Relaxed point defects in Bi3Te4 (R-3m)

Each is one defect in a periodic cell, named by the atoms that it adds and removes. Nearby atoms may have rearranged, and its site needn't be the most stable one. Unless it was free, the lattice is the bulk crystal's, which may come from another functional.

One Te vacancy (Bi21Te27), relaxed in r2SCAN+rVV10:
48
Lattice="11.4763 -3.9755 0 -9.1811 -7.951 0 -25.248 6.6259 -13.2221" pbc="T T T"
Bi -20.619 -1.359 -13.208
Bi -29.82 -1.325 -13.214
Bi -25.272 -1.298 -13.216
Te -25.254 -3.965 -11.473
Te -27.549 -0.025 -11.492
Te -22.936 -0.006 -11.467
Te -18.388 0.027 -11.466
Te -13.751 -0.011 -11.5
Te -20.706 4.005 -11.451
Te -20.615 -3.945 -11.442
Bi -16.088 -6.52 -9.556
Bi -11.547 1.214 -9.567
Bi -22.951 -2.681 -9.457
Bi -18.373 -2.699 -9.494
Bi -13.767 -2.627 -9.461
Bi -20.558 1.271 -9.529
Bi -16.083 1.319 -9.468
Te -18.379 -5.284 -7.933
Te -13.771 -5.283 -7.936
Te -20.649 -1.325 -7.906
Te -16.056 -1.33 -7.922
Te -11.485 -1.341 -7.915
Te -6.851 -1.315 -7.926
Te -13.79 2.635 -7.924
Te -9.168 -8.003 -5.272
Te -16.057 -3.97 -5.289
Te -6.926 -4.004 -5.324
Te -2.304 -3.981 -5.316
Te -11.509 -3.944 -5.309
Te -4.577 -0.052 -5.285
Te -9.165 -0.022 -5.336
Bi -2.226 -6.646 -3.77
Bi -4.636 -2.716 -3.795
Bi 0.01 -2.67 -3.788
Bi -6.879 1.322 -3.769
Bi -6.795 -6.559 -3.668
Bi -9.328 -2.639 -3.715
Bi -11.456 -7.01 -3.538
Te -2.302 -9.291 -1.745
Te -9.177 -5.307 -1.732
Te -4.621 -5.298 -1.718
Te 0.016 -5.34 -1.734
Te 4.589 -5.298 -1.742
Te 2.3 -1.345 -1.749
Bi -2.294 -1.551 -1.648
Bi 6.948 -4.069 -0.056
Bi -0.088 -0.09 -0.066
Bi 2.277 -3.995 -0.003
